Relaxed surfaces of CoNi (P4/mmm)

Miller indices refer to the conventional cell with roughly a = 2.5 Å, c = 3.5 Å. A slab's termination, or an adsorbate's site, needn't be the most stable one. Unless it was free, the lattice is the bulk crystal's, which may come from another functional.

A (101) slab (7 Co and 7 Ni atoms, net moment 18.1 μB), relaxed in r2SCAN:
14
Lattice="2.4296 0 0 0 4.345 0 0 0 26.1055" pbc="T T F"
Ni 1.215 2.199 7.039
Co 0 0.02 7.068
Ni 1.215 0.807 9.025
Co 0 2.97 9.013
Co 0 1.627 11.044
Ni 1.215 3.799 11.037
Co 0 0.269 13.053
Ni 1.215 2.442 13.053
Ni 1.215 1.085 15.069
Co 0 3.257 15.061
Co 0 1.914 17.093
Ni 1.215 4.076 17.081
Co 0 0.519 19.038
Ni 1.215 2.684 19.066

A (001) slab (4 Co and 4 Ni atoms, net moment 10.6 μB), relaxed in r2SCAN with the first 4 atoms held:
8
Lattice="2.4296 0 0 0 2.4296 0 0 0 26.6277" pbc="T T F"
Co 0 0 10.612
Ni 1.215 1.215 12.413
Co 0 0 14.214
Ni 1.215 1.215 16.016
Co 0 0 7.041
Ni 1.215 1.215 8.791
Co 0 0 17.826
Ni 1.215 1.215 19.524
